Relaxed structures: I4/mmm TiGa3(001) on Fm-3m TiC(100)

5 cells of TiGa3(001) on 8 of TiC(100), with [2-10] along [001]; the film is strained by +3.2% and +3.2% in the plane and −1.9% along its normal. The learned potential PET-MAD placed the film on the substrate, for up to three pairs of terminations. DFT then relaxed up to 6 Å on each side of the interface, with the rest of the substrate held and the rest of the film rigid, and the same atoms of each slab alone.

The interface (48 C, 45 Ga and 63 Ti atoms), relaxed in r2SCAN+rVV10:
156
Lattice="6.1178 6.1178 0 -6.1178 6.1178 0 0 0 38.4" pbc="T T F"
C -0.001 0 7.407
C -3.06 3.059 7.407
C -0.001 3.059 7.407
C 3.058 3.059 7.407
C -3.06 6.118 7.407
C -0.001 6.118 7.407
C 3.058 6.118 7.407
C -0.001 9.177 7.407
Ti -1.531 1.53 7.508
Ti 1.528 1.53 7.508
Ti -4.59 4.589 7.508
Ti -1.531 4.589 7.508
Ti 1.528 4.589 7.508
Ti 4.587 4.589 7.508
Ti -1.531 7.648 7.508
Ti 1.528 7.648 7.508
Ti -0.001 0.002 9.597
C 1.528 1.529 9.58
Ti -3.06 3.061 9.597
Ti -0.001 3.061 9.597
Ti 3.058 3.061 9.597
C -1.531 4.588 9.58
C 1.528 4.588 9.58
C 4.587 4.588 9.58
Ti -3.06 6.12 9.597
Ti -0.001 6.12 9.597
Ti 3.058 6.12 9.597
C -1.531 7.647 9.58
C 1.528 7.647 9.58
C 4.587 7.647 9.58
Ti -0.001 9.178 9.597
C 1.528 10.706 9.58
C 0 -0.001 11.733
Ti -1.53 1.532 11.741
Ti 1.528 1.532 11.741
C -3.059 3.058 11.733
C 0 3.058 11.733
C 3.059 3.058 11.733
Ti -4.589 4.591 11.741
Ti -1.53 4.591 11.741
Ti 1.528 4.591 11.741
Ti 4.587 4.591 11.741
C -3.059 6.117 11.733
C 0 6.117 11.733
C 3.058 6.117 11.733
Ti -1.53 7.65 11.741
Ti 1.528 7.649 11.741
C 0 9.176 11.733
Ti -0.004 0.006 13.88
C -1.537 1.538 13.906
C 1.527 1.53 13.918
Ti -3.056 3.066 13.889
Ti -0.012 3.063 13.887
Ti 3.058 3.059 13.878
C -4.582 4.596 13.902
C -1.53 4.587 13.919
C 1.522 4.583 13.906
C 4.586 4.591 13.88
Ti -3.054 6.111 13.884
Ti -0.005 6.109 13.883
Ti 3.054 6.119 13.881
C -1.524 7.642 13.903
C 1.528 7.648 13.919
Ti 0.003 9.178 13.878
C -0.01 0.029 16.046
Ti 1.526 1.531 15.988
Ti -4.577 4.611 16.036
Ti -1.531 4.581 16.044
Ti 1.517 4.561 16.034
Ti 4.588 4.592 15.98
Ti -1.51 7.638 16.02
Ti 1.527 7.649 15.995
Ti 4.559 7.663 16.046
C -3.055 9.15 16.044
C 0.023 9.184 16.038
C -0.007 3.052 16.098
C -3.054 6.125 16.078
C 0.003 6.111 16.079
C 3.028 6.111 16.05
C 3.049 9.182 16.101
Ti 3.035 6.029 18.091
Ti -3.05 6.133 18.137
Ti 0.008 6.117 18.129
Ti 6.037 6.142 18.085
Ti -2.967 9.152 18.085
Ti 0.018 9.259 18.075
C -1.527 10.705 18.053
Ti -0.008 3.027 18.177
Ti 3.015 9.194 18.192
C 1.561 4.505 18.348
C -4.61 4.689 18.301
C 4.495 7.62 18.328
C -1.439 7.673 18.325
C -1.522 4.59 18.386
C -4.58 7.641 18.566
C 1.507 7.645 18.552
Ga -1.443 10.707 20.095
Ti 2.038 3.506 20.429
Ti -1.433 4.642 20.435
Ti -4.909 5.665 20.387
Ti 3.636 7.232 20.411
Ti -0.278 8.092 20.421
Ga 1.169 5.92 20.506
Ga -2.712 7.162 20.572
Ga -0.116 2.081 20.702
Ga 2.248 9.43 20.806
Ga 0.441 4.081 22.621
Ga 2.921 5.224 22.569
Ga 5.329 6.372 22.574
Ga -0.853 6.467 22.614
Ga 1.631 7.604 22.623
Ga -4.465 7.656 22.614
Ga -2.05 8.928 22.57
Ga 0.354 10.083 22.572
Ga -1.963 2.753 22.672
Ga -3.267 5.206 22.657
Ti -0.174 2.159 24.716
Ti 1.037 5.842 24.713
Ti -2.656 7.059 24.715
Ti 2.251 9.481 24.718
Ti -1.408 10.719 24.704
Ga 2.264 3.4 24.757
Ga -1.414 4.612 24.786
Ga -5.092 5.815 24.761
Ga 3.497 7.041 24.764
Ga -0.207 8.276 24.758
Ga -2.023 2.771 26.882
Ga 0.423 3.994 26.881
Ga -3.248 5.218 26.881
Ga 2.871 5.218 26.882
Ga -0.8 6.442 26.882
Ga 5.317 6.441 26.881
Ga -4.47 7.665 26.882
Ga 1.646 7.665 26.881
Ga -2.024 8.889 26.881
Ga 0.424 10.112 26.882
Ga -0.189 2.155 29.015
Ti 2.255 3.377 28.952
Ti -1.416 4.6 28.952
Ti -5.086 5.824 28.952
Ga 1.034 5.825 29.015
Ga -2.637 7.049 29.015
Ti 3.479 7.047 28.952
Ti -0.192 8.271 28.952
Ga 2.258 9.496 29.015
Ga -1.413 10.72 29.015
Ga -2.025 2.772 31.114
Ga 0.418 3.999 31.112
Ga -3.253 5.222 31.112
Ga 2.869 5.219 31.114
Ga -0.801 6.443 31.114
Ga 5.312 6.446 31.112
Ga -4.472 7.667 31.114
Ga 1.642 7.669 31.112
Ga -2.029 8.893 31.112
Ga 0.422 10.114 31.114

The strained slab of I4/mmm TiGa3(001) alone (45 Ga and 15 Ti atoms), relaxed in r2SCAN+rVV10:
60
Lattice="6.1178 6.1178 0 -6.1178 6.1178 0 0 0 24" pbc="T T F"
Ga -0.191 2.161 6.583
Ga 1.031 5.832 6.591
Ga -2.638 7.058 6.575
Ga 2.254 9.498 6.609
Ga -1.413 10.723 6.587
Ti 2.257 3.39 6.897
Ti -1.412 4.612 6.899
Ti -5.088 5.832 6.899
Ti 3.481 7.049 6.901
Ti -0.193 8.278 6.901
Ga -2.023 2.777 8.919
Ga 0.419 3.998 8.915
Ga -3.25 5.226 8.917
Ga 2.872 5.223 8.923
Ga -0.807 6.447 8.917
Ga 5.316 6.45 8.916
Ga -4.471 7.67 8.914
Ga 1.643 7.668 8.919
Ga -2.028 8.89 8.915
Ga 0.42 10.118 8.919
Ga 2.254 3.388 11.038
Ga -1.415 4.614 11.044
Ga -5.088 5.837 11.044
Ga 3.479 7.061 11.042
Ga -0.193 8.283 11.041
Ti -0.193 2.166 11.127
Ti 1.033 5.836 11.129
Ti -2.64 7.06 11.127
Ti 2.255 9.507 11.128
Ti -1.418 10.73 11.129
Ga -2.026 2.78 13.249
Ga 0.42 4.003 13.248
Ga -3.251 5.227 13.248
Ga 2.868 5.227 13.249
Ga -0.802 6.45 13.249
Ga 5.314 6.45 13.248
Ga -4.473 7.674 13.249
Ga 1.643 7.674 13.248
Ga -2.027 8.897 13.248
Ga 0.421 10.121 13.249
Ti 2.252 3.385 15.319
Ti -1.419 4.609 15.319
Ti -5.089 5.833 15.319
Ti 3.476 7.056 15.319
Ti -0.195 8.28 15.319
Ga -0.193 2.163 15.383
Ga 1.031 5.834 15.383
Ga -2.64 7.058 15.383
Ga 2.255 9.505 15.383
Ga -1.416 10.728 15.383
Ga -2.028 2.781 17.482
Ga 0.415 4.007 17.48
Ga -3.256 5.231 17.48
Ga 2.866 5.228 17.482
Ga -0.804 6.452 17.482
Ga 5.309 6.454 17.48
Ga -4.475 7.675 17.482
Ga 1.639 7.678 17.48
Ga -2.032 8.902 17.48
Ga 0.419 10.122 17.482

The interface (48 C, 45 Ga and 63 Ti atoms), relaxed in r2SCAN+rVV10:
156
Lattice="6.1178 6.1178 0 -6.1178 6.1178 0 0 0 38.4" pbc="T T F"
C -0.001 0 7.346
C -3.06 3.059 7.346
C -0.001 3.059 7.346
C 3.058 3.059 7.346
C -3.06 6.118 7.346
C -0.001 6.118 7.346
C 3.058 6.118 7.346
C -0.001 9.177 7.346
Ti -1.531 1.53 7.447
Ti 1.528 1.53 7.447
Ti -4.59 4.589 7.447
Ti -1.531 4.589 7.447
Ti 1.528 4.589 7.447
Ti 4.587 4.589 7.447
Ti -1.531 7.648 7.447
Ti 1.528 7.648 7.447
Ti -0.001 0.002 9.536
C 1.528 1.529 9.519
Ti -3.06 3.061 9.536
Ti -0.001 3.061 9.536
Ti 3.058 3.061 9.536
C -1.531 4.588 9.519
C 1.528 4.588 9.519
C 4.587 4.588 9.519
Ti -3.06 6.12 9.536
Ti -0.001 6.12 9.536
Ti 3.058 6.12 9.536
C -1.531 7.647 9.519
C 1.528 7.647 9.519
C 4.587 7.647 9.519
Ti -0.001 9.178 9.536
C 1.528 10.706 9.519
C 0 -0.001 11.672
Ti -1.53 1.532 11.68
Ti 1.528 1.532 11.68
C -3.059 3.058 11.672
C 0 3.058 11.672
C 3.059 3.058 11.672
Ti -4.589 4.591 11.68
Ti -1.53 4.591 11.68
Ti 1.528 4.591 11.68
Ti 4.587 4.591 11.68
C -3.059 6.117 11.672
C 0 6.117 11.672
C 3.058 6.117 11.672
Ti -1.53 7.65 11.68
Ti 1.528 7.649 11.68
C 0 9.176 11.672
Ti -0.001 0.001 13.821
Ti -3.06 3.06 13.828
Ti -0.003 3.06 13.821
Ti 3.058 3.06 13.824
C 1.526 4.587 13.847
C 4.585 4.592 13.847
Ti -3.059 6.117 13.821
Ti -0.001 6.119 13.82
Ti 3.058 6.121 13.821
C -4.587 7.645 13.847
C -1.527 7.65 13.847
Ti 0.001 9.178 13.821
C -1.527 1.534 13.851
C -1.534 4.593 13.851
C 1.532 7.645 13.851
C 1.525 10.704 13.851
C -0.001 0.001 16.025
Ti -1.528 1.542 15.964
C -3.059 3.06 16.021
C -0.007 3.066 16.01
C 3.058 3.06 15.995
Ti -1.542 4.591 15.964
Ti 1.522 4.588 15.958
Ti 4.586 4.595 15.958
C -3.065 6.112 16.01
C -0.001 6.119 16.025
C 3.064 6.125 16.01
Ti -4.588 7.642 15.958
Ti -1.524 7.649 15.958
Ti 1.54 7.646 15.964
C 0.006 9.171 16.01
Ti 1.527 10.696 15.964
Ti 0.005 3.07 18.038
Ti 3.058 3.06 18.043
Ti -3.07 6.124 18.038
Ti 3.069 6.113 18.038
Ti -0.006 9.167 18.037
Ti -0.001 0.001 18.085
Ti -3.059 3.06 18.085
Ti -0.001 6.119 18.085
C 1.515 4.571 18.191
C 4.569 4.603 18.191
C -4.571 7.634 18.191
C -1.516 7.666 18.191
C -1.495 1.569 18.26
C -1.569 4.624 18.26
C 1.567 7.613 18.259
C 1.494 10.668 18.259
Ga 1.435 4.093 20.235
Ga 4.089 4.68 20.235
Ga -4.094 7.557 20.235
Ga -1.442 8.144 20.234
Ga -1.303 2.183 20.296
Ga -2.183 4.818 20.297
Ga 2.178 7.421 20.295
Ga 1.301 10.057 20.296
Ga -0.002 6.12 20.842
Ga 6.115 6.118 20.841
Ti 3.057 9.177 22.266
Ti 0.592 1.915 22.473
Ga 3.057 3.061 22.504
Ti 1.914 5.527 22.472
Ti -1.918 6.713 22.472
Ti -0.595 10.322 22.473
Ga -0.614 4.293 22.636
Ga -4.294 5.506 22.637
Ga 4.291 6.731 22.637
Ga 0.611 7.944 22.64
Ga -1.232 2.438 24.644
Ga 1.23 3.67 24.637
Ga -2.438 4.888 24.644
Ga 3.668 4.888 24.637
Ga -3.671 7.35 24.637
Ga 2.436 7.35 24.644
Ga -1.233 8.568 24.637
Ga 1.23 9.8 24.644
Ga -0.002 0.001 24.671
Ga -0.001 6.118 24.671
Ti 3.057 3.061 26.74
Ti -0.614 4.284 26.74
Ti -4.285 5.508 26.74
Ti 4.28 6.731 26.74
Ti 0.61 7.955 26.74
Ga 0.611 1.838 26.812
Ga -3.06 3.061 26.812
Ga 1.835 5.508 26.812
Ga -1.836 6.732 26.812
Ga -0.613 10.402 26.812
Ga -1.221 2.451 28.947
Ga 1.229 3.671 28.947
Ga -2.442 4.894 28.947
Ga 3.673 4.898 28.947
Ga -6.113 6.118 28.947
Ga 0.002 6.122 28.947
Ga -3.668 7.345 28.947
Ga 2.452 7.342 28.947
Ga -1.218 8.565 28.947
Ga 1.226 9.792 28.947
Ti 0.614 1.828 30.977
Ti 1.838 5.499 30.977
Ti -1.833 6.722 30.977
Ti 3.062 9.17 30.977
Ti -0.609 10.393 30.977
Ga -0.612 4.273 31.161
Ga -4.282 5.497 31.161
Ga 4.282 6.72 31.161
Ga 0.612 7.944 31.161
Ga -3.059 9.167 31.161

The strained slab of I4/mmm TiGa3(001) alone (45 Ga and 15 Ti atoms), relaxed in r2SCAN+rVV10:
60
Lattice="6.1178 6.1178 0 -6.1178 6.1178 0 0 0 24" pbc="T T F"
Ga -0.002 0.009 6.626
Ga -1.226 2.456 6.626
Ga 1.222 3.679 6.626
Ga -2.449 4.903 6.626
Ga 3.669 4.902 6.627
Ga -0.002 6.127 6.626
Ga -3.672 7.35 6.627
Ga 2.445 7.35 6.627
Ga -1.225 8.574 6.627
Ga 1.222 9.798 6.627
Ti 0.61 1.844 8.719
Ti -3.061 3.068 8.718
Ga 3.057 3.068 8.737
Ga -0.614 4.291 8.736
Ga -4.284 5.515 8.737
Ti 1.833 5.515 8.718
Ti -1.837 6.738 8.719
Ga 4.281 6.738 8.737
Ga 0.61 7.962 8.737
Ti -0.614 10.409 8.719
Ga -0.002 0.009 10.841
Ga -1.225 2.456 10.841
Ga 1.222 3.679 10.841
Ga -2.449 4.903 10.841
Ga 3.669 4.903 10.841
Ga -0.001 6.127 10.841
Ga -3.672 7.35 10.841
Ga 2.446 7.35 10.841
Ga -1.225 8.574 10.841
Ga 1.222 9.798 10.841
Ga 0.611 1.846 13.031
Ga -3.06 3.069 13.031
Ti 3.057 3.068 12.958
Ti -0.614 4.292 12.958
Ti -4.285 5.516 12.958
Ga 1.835 5.516 13.031
Ga -1.836 6.74 13.031
Ti 4.28 6.739 12.958
Ti 0.61 7.963 12.958
Ga -0.612 10.41 13.031
Ga 0.005 0.008 15.166
Ga -1.221 2.459 15.166
Ga 1.229 3.679 15.166
Ga -2.442 4.902 15.166
Ga 3.673 4.906 15.166
Ga 0.002 6.13 15.166
Ga 2.452 7.349 15.166
Ga -3.668 7.353 15.166
Ga -1.218 8.573 15.166
Ga 1.226 9.8 15.166
Ti 0.614 1.836 17.196
Ti -3.056 3.06 17.196
Ti 1.838 5.507 17.196
Ti -1.833 6.73 17.196
Ti -0.609 10.401 17.196
Ga -0.612 4.281 17.38
Ga -4.282 5.505 17.38
Ga 4.282 6.728 17.38
Ga 0.612 7.952 17.38
Ga -3.059 9.175 17.38
